Relaxed surfaces of Cu4As2O9 (P-1)

Miller indices refer to the conventional cell with roughly a = 6.4 Å, b = 7.7 Å, c = 8.2 Å, alpha = 98.5°, beta = 112.4°, gamma = 98.4°. A slab's termination, or an adsorbate's site, needn't be the most stable one. Unless it was free, the lattice is the bulk crystal's, which may come from another functional.

A (001) slab (16 As, 32 Cu and 72 O atoms), relaxed in r2SCAN:
120
Lattice="9.3128 0 0 2.0001 10.4713 0 0 0 28.8479" pbc="T T F"
O 6.627 1.031 7.101
O 4.562 4.003 7.133
O 2.971 6.267 7.101
O 10.219 9.239 7.134
Cu 5.608 2.523 7.516
Cu 1.952 7.759 7.516
As 3.422 4.906 7.988
As 9.079 10.142 7.988
O 2.027 3.944 8.247
O 7.683 9.179 8.247
O 9.259 2.576 8.586
O 5.603 7.812 8.586
O 3.5 1.148 8.85
Cu 1.709 2.048 8.881
Cu 9.454 4.391 8.89
O 9.156 6.384 8.85
Cu 7.366 7.284 8.881
Cu 5.798 9.626 8.89
O 5.8 2.572 9.41
O 2.144 7.808 9.411
O 7.713 0.133 9.517
O 4.057 5.369 9.517
Cu 8.217 2.003 10.045
Cu 4.561 7.239 10.045
As 4.507 1.764 10.124
As 10.163 7 10.124
O 1.015 1.021 10.378
O 8.211 3.95 10.416
O 6.672 6.256 10.377
O 4.554 9.186 10.416
O 4.995 0.379 10.935
O 1.338 5.614 10.935
O 3.524 2.805 11.034
O 9.181 8.041 11.034
Cu 3.54 4.751 11.311
As 7.22 4.989 11.315
Cu 9.196 9.986 11.311
As 3.564 10.225 11.315
O 7.574 1.394 11.827
O 3.917 6.629 11.827
O 5.934 4.241 12.099
O 2.278 9.476 12.099
O 2.595 0.448 12.542
O 8.252 5.683 12.542
Cu 2.385 2.379 12.665
Cu 10.092 5.023 12.705
Cu 8.042 7.614 12.665
Cu 6.436 10.259 12.705
O 2.536 4.269 12.892
O 8.192 9.505 12.892
O 9.755 2.688 13.001
O 6.098 7.924 13.001
As 8.341 1.837 13.287
As 4.684 7.072 13.287
Cu 5.908 4.12 14.019
Cu 2.252 9.356 14.019
O 7.324 2.835 14.208
O 3.668 8.071 14.208
O 8.527 0.489 14.306
O 4.871 5.725 14.306
O 3.568 2.571 14.542
O 9.225 7.807 14.542
O 4.771 0.226 14.64
O 1.114 5.461 14.64
Cu 2.53 4.176 14.829
Cu 8.187 9.412 14.829
As 3.754 1.224 15.561
As 9.411 6.46 15.561
O 2.341 0.372 15.847
O 7.997 5.608 15.847
O 5.903 4.027 15.956
O 2.247 9.263 15.956
Cu 7.659 3.273 16.143
Cu 4.003 8.509 16.143
Cu 0.397 0.682 16.183
Cu 6.054 5.918 16.183
O 9.5 2.613 16.306
O 5.844 7.849 16.306
O 2.504 4.056 16.749
O 8.161 9.291 16.749
O 4.521 1.667 17.021
O 10.178 6.903 17.021
As 1.219 3.307 17.533
Cu 4.899 3.546 17.537
As 6.875 8.543 17.533
Cu 10.555 8.781 17.537
O 8.571 0.256 17.814
O 4.915 5.491 17.814
O 7.101 2.682 17.913
O 3.444 7.918 17.913
O 9.541 4.346 18.432
O 5.884 9.582 18.432
O 1.767 2.04 18.47
O 7.424 7.276 18.471
As 7.588 1.297 18.724
As 3.932 6.532 18.724
Cu 3.878 1.057 18.803
Cu 9.534 6.293 18.803
O 4.382 2.928 19.331
O 10.039 8.163 19.331
O 6.295 0.489 19.438
O 2.639 5.724 19.437
Cu 1.073 1.012 19.967
O 8.596 1.913 19.997
Cu 8.297 3.906 19.958
Cu 6.729 6.248 19.967
O 4.939 7.148 19.998
Cu 4.641 9.141 19.958
O 2.836 0.484 20.262
O 8.493 5.72 20.262
O 6.412 4.353 20.601
O 2.756 9.588 20.601
As 5.017 3.39 20.86
As 10.673 8.626 20.86
Cu 6.487 0.537 21.332
Cu 2.83 5.773 21.332
O 5.468 2.029 21.747
O 3.876 4.293 21.714
O 1.811 7.265 21.747
O 9.533 9.529 21.715

A (001) slab with H added as an adsorbate (16 As, 32 Cu, 1 H and 72 O atoms, net moment 0.3 μB), relaxed in r2SCAN with the first 60 atoms held:
121
Lattice="9.3128 0 0 2.0001 10.4713 0 0 0 28.8479" pbc="T T F"
O 6.627 1.031 5.851
O 4.562 4.003 5.883
O 2.971 6.267 5.851
O 10.219 9.239 5.884
Cu 5.608 2.523 6.266
Cu 1.952 7.759 6.266
As 3.422 4.906 6.738
As 9.079 10.142 6.738
O 2.027 3.944 6.997
O 7.683 9.179 6.997
O 9.259 2.576 7.336
O 5.603 7.812 7.336
O 3.5 1.148 7.6
Cu 1.709 2.048 7.631
Cu 9.454 4.391 7.64
O 9.156 6.384 7.6
Cu 7.366 7.284 7.631
Cu 5.798 9.626 7.64
O 5.8 2.572 8.16
O 2.144 7.808 8.161
O 7.713 0.133 8.267
O 4.057 5.369 8.267
Cu 8.217 2.003 8.795
Cu 4.561 7.239 8.795
As 4.507 1.764 8.874
As 10.163 7 8.874
O 1.015 1.021 9.128
O 6.672 6.256 9.127
O 8.211 3.95 9.166
O 4.554 9.186 9.166
O 4.995 0.379 9.685
O 1.338 5.614 9.685
O 3.524 2.805 9.784
O 9.181 8.041 9.784
Cu 3.54 4.751 10.061
As 7.22 4.989 10.065
Cu 9.196 9.986 10.061
As 3.564 10.225 10.065
O 7.574 1.394 10.577
O 3.917 6.629 10.577
O 5.934 4.241 10.849
O 2.278 9.476 10.849
O 2.595 0.448 11.292
O 8.252 5.683 11.292
Cu 2.385 2.379 11.415
Cu 8.042 7.614 11.415
Cu 10.092 5.023 11.455
Cu 6.436 10.259 11.455
O 2.536 4.269 11.642
O 8.192 9.505 11.642
O 9.755 2.688 11.751
O 6.098 7.924 11.751
As 8.341 1.837 12.037
As 4.684 7.072 12.037
Cu 5.908 4.12 12.769
Cu 2.252 9.356 12.769
O 7.324 2.835 12.958
O 3.668 8.071 12.958
O 8.527 0.489 13.056
O 4.871 5.725 13.056
O 3.588 2.568 13.272
O 9.253 7.815 13.291
O 4.742 0.185 13.396
O 1.107 5.442 13.4
Cu 2.535 4.166 13.572
Cu 8.188 9.405 13.576
As 3.749 1.223 14.299
As 9.43 6.471 14.316
O 2.325 0.399 14.601
O 8.009 5.643 14.629
O 5.924 4.043 14.69
O 2.241 9.248 14.722
Cu 0.391 0.671 14.938
Cu 7.664 3.267 14.882
Cu 6.075 5.935 14.919
Cu 3.983 8.484 14.908
O 5.837 7.861 15.047
O 9.498 2.595 15.06
O 2.509 4.009 15.488
O 8.168 9.264 15.504
O 4.559 1.684 15.731
O 10.218 6.913 15.771
Cu 4.866 3.573 16.229
As 1.217 3.288 16.283
As 6.851 8.558 16.28
Cu 10.461 8.801 16.26
O 4.806 5.511 16.432
O 8.539 0.263 16.556
O 7.093 2.708 16.651
O 3.592 8.009 16.828
O 5.838 9.687 17.069
O 1.763 2.04 17.249
O 9.532 4.337 17.164
O 7.35 7.329 17.28
As 7.539 1.304 17.451
As 3.952 6.476 17.527
Cu 4.08 1.084 17.564
Cu 9.581 6.274 17.571
O 4.402 2.947 18.049
O 6.237 0.503 18.14
O 2.573 5.739 18.131
O 9.991 8.16 18.069
Cu 4.296 9.269 18.22
Cu 0.993 1.097 18.742
O 8.527 1.922 18.747
Cu 8.292 3.897 18.699
Cu 6.739 6.198 18.762
O 4.951 6.896 18.838
O 8.504 5.703 19.008
O 2.893 0.536 19.061
O 2.677 9.659 19.247
O 6.431 4.28 19.429
As 4.988 3.375 19.623
As 10.63 8.644 19.592
H 3.252 0.609 19.956
Cu 6.448 0.529 20.101
Cu 2.819 5.79 20.071
O 3.822 4.263 20.439
O 5.276 1.945 20.471
O 1.844 7.323 20.478
O 9.527 9.54 20.48

A (001) slab with H added as an adsorbate (16 As, 32 Cu, 1 H and 72 O atoms, net moment 1.1 μB), relaxed in r2SCAN with the first 60 atoms held:
121
Lattice="9.3128 0 0 2.0001 10.4713 0 0 0 28.8479" pbc="T T F"
O 6.627 1.031 5.851
O 4.562 4.003 5.883
O 2.971 6.267 5.851
O 10.219 9.239 5.884
Cu 5.608 2.523 6.266
Cu 1.952 7.759 6.266
As 3.422 4.906 6.738
As 9.079 10.142 6.738
O 2.027 3.944 6.997
O 7.683 9.179 6.997
O 9.259 2.576 7.336
O 5.603 7.812 7.336
O 3.5 1.148 7.6
Cu 1.709 2.048 7.631
Cu 9.454 4.391 7.64
O 9.156 6.384 7.6
Cu 7.366 7.284 7.631
Cu 5.798 9.626 7.64
O 5.8 2.572 8.16
O 2.144 7.808 8.161
O 7.713 0.133 8.267
O 4.057 5.369 8.267
Cu 8.217 2.003 8.795
Cu 4.561 7.239 8.795
As 4.507 1.764 8.874
As 10.163 7 8.874
O 1.015 1.021 9.128
O 6.672 6.256 9.127
O 8.211 3.95 9.166
O 4.554 9.186 9.166
O 4.995 0.379 9.685
O 1.338 5.614 9.685
O 3.524 2.805 9.784
O 9.181 8.041 9.784
Cu 3.54 4.751 10.061
As 7.22 4.989 10.065
Cu 9.196 9.986 10.061
As 3.564 10.225 10.065
O 7.574 1.394 10.577
O 3.917 6.629 10.577
O 5.934 4.241 10.849
O 2.278 9.476 10.849
O 2.595 0.448 11.292
O 8.252 5.683 11.292
Cu 2.385 2.379 11.415
Cu 8.042 7.614 11.415
Cu 10.092 5.023 11.455
Cu 6.436 10.259 11.455
O 2.536 4.269 11.642
O 8.192 9.505 11.642
O 9.755 2.688 11.751
O 6.098 7.924 11.751
As 8.341 1.837 12.037
As 4.684 7.072 12.037
Cu 5.908 4.12 12.769
Cu 2.252 9.356 12.769
O 7.324 2.835 12.958
O 3.668 8.071 12.958
O 8.527 0.489 13.056
O 4.871 5.725 13.056
O 3.567 2.566 13.277
O 9.223 7.797 13.306
O 4.754 0.201 13.389
O 1.107 5.452 13.404
Cu 2.521 4.166 13.578
Cu 8.181 9.397 13.581
As 3.738 1.214 14.289
As 9.41 6.454 14.332
O 2.325 0.376 14.602
O 7.996 5.605 14.624
O 5.896 4.03 14.696
O 2.229 9.247 14.709
Cu 0.379 0.668 14.94
Cu 7.648 3.261 14.893
Cu 6.048 5.918 14.925
Cu 3.982 8.483 14.892
O 9.492 2.605 15.065
O 5.834 7.843 15.059
O 2.502 4.024 15.503
O 8.15 9.269 15.505
O 4.516 1.671 15.742
O 10.172 6.893 15.799
Cu 4.844 3.572 16.227
As 1.211 3.287 16.292
As 6.865 8.525 16.289
Cu 10.54 8.775 16.304
O 8.539 0.253 16.549
O 4.918 5.507 16.582
O 7.125 2.73 16.685
O 3.459 7.95 16.683
O 1.753 2.002 17.219
O 9.56 4.33 17.217
O 7.413 7.254 17.23
O 5.885 9.569 17.199
Cu 3.854 1.049 17.48
As 7.555 1.296 17.462
As 3.915 6.546 17.484
Cu 9.527 6.282 17.595
O 4.26 2.977 18.002
O 6.225 0.546 18.127
O 10.039 8.171 18.12
O 2.621 5.745 18.176
Cu 1.088 1.003 18.735
O 8.597 1.878 18.736
Cu 8.28 3.848 18.691
Cu 6.699 6.253 18.737
Cu 4.673 9.16 18.746
O 4.941 7.149 18.764
O 8.417 5.658 19.015
O 2.922 0.546 19.071
O 2.793 9.601 19.361
As 4.84 3.405 19.537
O 6.351 4.153 19.479
As 10.689 8.65 19.646
H 4.119 1.302 20.04
Cu 6.397 0.417 20.086
Cu 2.755 5.788 20.124
O 4.954 1.795 20.339
O 3.741 4.235 20.472
O 9.594 9.557 20.53
O 1.809 7.308 20.552

A (001) slab (16 As, 32 Cu and 72 O atoms), relaxed in r2SCAN with the first 60 atoms held:
120
Lattice="9.3128 0 0 2.0001 10.4713 0 0 0 28.8479" pbc="T T F"
O 6.627 1.031 5.851
O 4.562 4.003 5.883
O 2.971 6.267 5.851
O 10.219 9.239 5.884
Cu 5.608 2.523 6.266
Cu 1.952 7.759 6.266
As 3.422 4.906 6.738
As 9.079 10.142 6.738
O 2.027 3.944 6.997
O 7.683 9.179 6.997
O 9.259 2.576 7.336
O 5.603 7.812 7.336
O 3.5 1.148 7.6
Cu 1.709 2.048 7.631
Cu 9.454 4.391 7.64
O 9.156 6.384 7.6
Cu 7.366 7.284 7.631
Cu 5.798 9.626 7.64
O 5.8 2.572 8.16
O 2.144 7.808 8.161
O 7.713 0.133 8.267
O 4.057 5.369 8.267
Cu 8.217 2.003 8.795
Cu 4.561 7.239 8.795
As 4.507 1.764 8.874
As 10.163 7 8.874
O 1.015 1.021 9.128
O 6.672 6.256 9.127
O 8.211 3.95 9.166
O 4.554 9.186 9.166
O 4.995 0.379 9.685
O 1.338 5.614 9.685
O 3.524 2.805 9.784
O 9.181 8.041 9.784
Cu 3.54 4.751 10.061
As 7.22 4.989 10.065
Cu 9.196 9.986 10.061
As 3.564 10.225 10.065
O 7.574 1.394 10.577
O 3.917 6.629 10.577
O 5.934 4.241 10.849
O 2.278 9.476 10.849
O 2.595 0.448 11.292
O 8.252 5.683 11.292
Cu 2.385 2.379 11.415
Cu 8.042 7.614 11.415
Cu 10.092 5.023 11.455
Cu 6.436 10.259 11.455
O 2.536 4.269 11.642
O 8.192 9.505 11.642
O 9.755 2.688 11.751
O 6.098 7.924 11.751
As 8.341 1.837 12.037
As 4.684 7.072 12.037
Cu 5.908 4.12 12.769
Cu 2.252 9.356 12.769
O 7.324 2.835 12.958
O 3.668 8.071 12.958
O 8.527 0.489 13.056
O 4.871 5.725 13.056
O 3.58 2.569 13.28
O 9.255 7.821 13.277
O 4.752 0.2 13.399
O 1.106 5.451 13.387
Cu 2.537 4.177 13.568
Cu 8.186 9.406 13.576
As 3.75 1.226 14.31
As 9.42 6.473 14.3
O 2.326 0.391 14.591
O 7.998 5.642 14.59
O 5.913 4.024 14.697
O 2.248 9.247 14.725
Cu 7.649 3.243 14.885
Cu 6.07 5.915 14.93
Cu 3.983 8.472 14.91
Cu 0.405 0.672 14.951
O 9.49 2.598 15.043
O 5.829 7.84 15.027
O 2.49 4.052 15.475
O 8.168 9.236 15.496
O 4.533 1.676 15.759
O 10.205 6.914 15.757
Cu 10.442 8.805 16.245
As 1.198 3.323 16.259
Cu 4.88 3.555 16.261
As 6.844 8.532 16.268
O 4.783 5.5 16.422
O 8.521 0.267 16.536
O 7.089 2.701 16.664
O 3.588 7.995 16.835
O 9.495 4.361 17.13
O 5.842 9.652 17.052
O 1.757 2.084 17.224
O 7.339 7.276 17.24
As 7.567 1.312 17.473
As 3.961 6.47 17.535
Cu 3.893 1.092 17.564
Cu 9.557 6.282 17.552
O 9.953 8.159 18.044
O 4.387 2.959 18.075
O 6.273 0.502 18.178
O 2.573 5.738 18.151
Cu 4.258 9.338 18.169
O 8.572 1.934 18.748
Cu 8.314 3.906 18.715
Cu 1.057 1.121 18.752
Cu 6.749 6.194 18.768
O 4.952 6.856 18.853
O 2.791 0.48 18.97
O 8.521 5.714 19.018
O 2.624 9.658 19.216
O 6.443 4.301 19.413
As 5.003 3.391 19.624
As 10.602 8.64 19.562
Cu 6.416 0.521 20.08
Cu 2.829 5.802 20.06
O 1.809 7.308 20.45
O 9.469 9.515 20.449
O 5.385 1.999 20.496
O 3.849 4.298 20.452
